Relaxed structures: F-43m CdS(110) on Pnma GdScO3(001)

2 cells of CdS(110) on 1 of GdScO3(001), with [001] along [100]; the film is strained by −2.1% and −4.6% in the plane and +3.4% along its normal. The learned potential PET-MAD placed the film on the substrate, for up to three pairs of terminations. DFT then relaxed up to 6 Å on each side of the interface, with the rest of the substrate held and the rest of the film rigid, and the same atoms of each slab alone.

The interface (22 Cd, 14 Gd, 42 O, 22 S and 14 Sc atoms), relaxed in r2SCAN+rVV10:
114
Lattice="5.7402 0 0 0 7.9097 0 0 0 56" pbc="T T F"
O 2.095 0.186 7.512
O 2.091 3.765 7.507
O 0.332 5.931 7.767
Gd 3.09 1.98 8.238
Sc 0.225 3.996 8.283
Gd 2.606 5.934 8.287
Sc 0.225 7.867 8.289
O 5.368 1.976 8.558
O 4.079 4.5 9.352
O 4.083 7.359 9.354
O 1.089 4.39 10.04
O 1.095 7.461 10.039
O 2.531 1.977 10.308
Gd 5.375 5.927 10.82
Sc 2.909 3.97 10.981
Sc 2.911 7.892 10.982
Gd 0.374 1.979 11.095
O 3.208 5.932 11.687
O 4.622 0.579 12.025
O 4.623 3.38 12.024
O 1.757 0.512 12.639
O 1.757 3.443 12.639
O 0.299 5.932 13
Gd 3.228 1.977 13.58
Sc 0 0 13.68
Sc 0 3.955 13.68
Gd 2.512 5.932 13.779
O 5.441 1.977 14.36
O 3.983 4.467 14.721
O 3.983 7.398 14.721
O 1.113 4.467 15.365
O 1.113 7.398 15.365
O 2.571 1.977 15.726
Gd 5.382 5.932 16.306
Sc 2.87 0 16.406
Sc 2.87 3.955 16.406
Gd 0.358 1.977 16.505
O 3.169 5.932 17.086
O 4.627 0.512 17.447
O 4.627 3.443 17.447
O 1.757 0.512 18.09
O 1.757 3.443 18.09
O 0.299 5.932 18.451
Gd 3.228 1.977 19.032
Sc 0 0 19.131
Sc 0 3.955 19.131
Gd 2.512 5.932 19.231
O 5.441 1.977 19.811
O 3.983 4.467 20.172
O 3.983 7.398 20.172
O 1.161 4.466 20.796
O 1.161 7.399 20.796
O 2.588 1.978 21.205
Gd 5.368 5.933 21.735
Sc 2.879 0.018 21.875
Gd 0.387 1.98 21.923
Sc 2.879 3.939 21.876
O 3.134 5.933 22.55
O 4.785 0.306 22.66
O 4.786 3.654 22.661
O 1.758 0.545 23.638
O 1.758 3.413 23.64
O 0.286 5.936 24.031
Sc 5.534 0.015 24.45
Sc 5.534 3.946 24.451
Gd 2.509 5.933 24.654
Gd 2.789 1.976 25.03
O 5.053 1.981 24.98
O 3.887 4.407 25.502
O 3.886 7.465 25.499
S 1.16 4.041 26.875
Cd 4.936 5.939 26.867
S 1.163 7.854 26.874
Cd 5.457 1.991 27.204
S 3.845 2 29.07
Cd 2.361 4.052 29.065
Cd 2.361 7.859 29.066
S 3.964 5.955 29.173
S 1.051 0.059 31.221
Cd 5.195 2.004 31.203
S 1.052 3.947 31.221
Cd 5.307 5.958 31.284
Cd 2.364 0.025 33.367
S 3.911 2.004 33.366
Cd 2.364 3.98 33.367
S 3.911 5.959 33.366
S 1.041 0.026 35.51
Cd 5.234 2.003 35.511
S 1.041 3.981 35.51
Cd 5.234 5.958 35.511
Cd 2.364 0.025 37.655
S 3.911 2.004 37.654
Cd 2.364 3.98 37.655
S 3.911 5.959 37.654
S 1.041 0.026 39.798
Cd 5.234 2.003 39.799
S 1.041 3.981 39.798
Cd 5.234 5.958 39.799
Cd 2.364 0.025 41.942
S 3.911 2.004 41.941
Cd 2.364 3.98 41.942
S 3.911 5.959 41.941
Cd 5.285 2.012 44.027
Cd 5.285 5.967 44.027
S 1.091 0.036 44.122
S 1.091 3.991 44.122
S 3.91 2.024 46.137
S 3.91 5.979 46.137
Cd 2.368 0.046 46.349
Cd 2.368 4.001 46.349
Cd 5.672 2.026 47.847
Cd 5.672 5.981 47.847
S 1.183 0.048 48.545
S 1.183 4.003 48.545

The strained slab of F-43m CdS(110) alone (22 Cd and 22 S atoms), relaxed in r2SCAN+rVV10:
44
Lattice="5.7402 0 0 0 7.9097 0 0 0 35.84" pbc="T T F"
S 1.154 0.04 7.029
S 1.156 3.995 7.029
Cd 5.642 2.018 7.727
Cd 5.642 5.973 7.726
Cd 2.339 0.037 9.224
Cd 2.338 3.992 9.226
S 3.881 2.015 9.437
S 3.881 5.97 9.436
S 1.064 0.027 11.453
Cd 5.257 2.002 11.546
S 1.062 3.982 11.454
Cd 5.257 5.958 11.546
Cd 2.336 0.016 13.633
S 3.882 1.994 13.632
Cd 2.336 3.971 13.633
S 3.882 5.949 13.632
S 1.012 0.017 15.776
Cd 5.206 1.993 15.777
S 1.012 3.972 15.776
Cd 5.206 5.948 15.777
Cd 2.336 0.016 17.92
S 3.882 1.994 17.919
Cd 2.336 3.971 17.92
S 3.882 5.949 17.919
S 1.012 0.017 20.063
Cd 5.206 1.993 20.064
S 1.012 3.972 20.063
Cd 5.206 5.948 20.064
Cd 2.336 0.016 22.208
S 3.882 1.994 22.207
Cd 2.336 3.971 22.208
S 3.882 5.949 22.207
Cd 5.257 2.002 24.292
Cd 5.257 5.957 24.292
S 1.063 0.027 24.388
S 1.063 3.981 24.388
S 3.882 2.015 26.403
S 3.882 5.969 26.403
Cd 2.34 0.036 26.614
Cd 2.34 3.991 26.614
Cd 5.643 2.017 28.113
Cd 5.643 5.972 28.113
S 1.155 0.039 28.811
S 1.155 3.994 28.811
